Relaxed crystal structures

Li2NiMnTi2O8 (C2/m), relaxed in r2SCAN+U:
{"group": "C2/m", "cell": {"a": 10.057, "b": 5.913, "c": 5.885, "beta": 124.96}, "sites": [["Li", "4i", 0.377, 0, 0.1402], ["Ni", "2a", 0, 0, 0], ["Mn", "2c", 0, 0, 0.5], ["Ti", "4f", 0.25, 0.25, 0.5], ["O", "4i", 0.2361, 0, 0.7158], ["O", "4i", 0.2481, 0, 0.2839], ["O", "8j", 0.0137, 0.2237, 0.2808]]}

NiMn2TiO6 (R3), relaxed in r2SCAN+U:
{"group": "R3", "cell": {"a": 5.026, "c": 13.893}, "sites": [["Mn", "3a", 0, 0, 0.362], ["Mn", "3a", 0, 0, 0.1537], ["Ni", "3a", 0, 0, 0.6458], ["Ti", "3a", 0, 0, 0.8502], ["O", "9b", 0.3078, 0.0066, 0.2411], ["O", "9b", 0.6775, 0.9599, 0.7531]]}

Mn4TiO8 (C2/m), relaxed in r2SCAN+U:
{"group": "C2/m", "cell": {"a": 10.478, "b": 5.796, "c": 4.942, "beta": 110.56}, "sites": [["Mn", "4i", 0.7192, 0, 0.6593], ["Ti", "2c", 0, 0, 0.5], ["Mn", "4g", 0, 0.2611, 0], ["O", "8j", 0.1107, 0.2302, 0.3943], ["O", "4i", 0.1046, 0, 0.9182], ["O", "4i", 0.6028, 0, 0.9307]]}

Ni2Mn3Ti3O12 (R3), relaxed in r2SCAN+U:
{"group": "R3", "cell": {"a": 5.062, "c": 27.902}, "sites": [["Mn", "3a", 0, 0, 0.1805], ["Mn", "3a", 0, 0, 0.6821], ["Mn", "3a", 0, 0, 0.0781], ["Ti", "3a", 0, 0, 0.5745], ["Ni", "3a", 0, 0, 0.325], ["Ni", "3a", 0, 0, 0.8241], ["Ti", "3a", 0, 0, 0.426], ["Ti", "3a", 0, 0, 0.9286], ["O", "9b", 0.6911, 0.9913, 0.1217], ["O", "9b", 0.6843, 0.9889, 0.6229], ["O", "9b", 0.3224, 0.0384, 0.3783], ["O", "9b", 0.3152, 0.0339, 0.8769]]}

LiMnTiO4 (C2/m), relaxed in r2SCAN+U:
{"group": "C2/m", "cell": {"a": 10.057, "b": 5.917, "c": 6.043, "beta": 123.42}, "sites": [["Li", "4i", 0.3832, 0, 0.1557], ["Mn", "2a", 0, 0, 0], ["Mn", "2c", 0, 0, 0.5], ["Ti", "4f", 0.25, 0.25, 0.5], ["O", "4i", 0.2326, 0, 0.7081], ["O", "4i", 0.2512, 0, 0.2917], ["O", "8j", 0.0177, 0.226, 0.292]]}
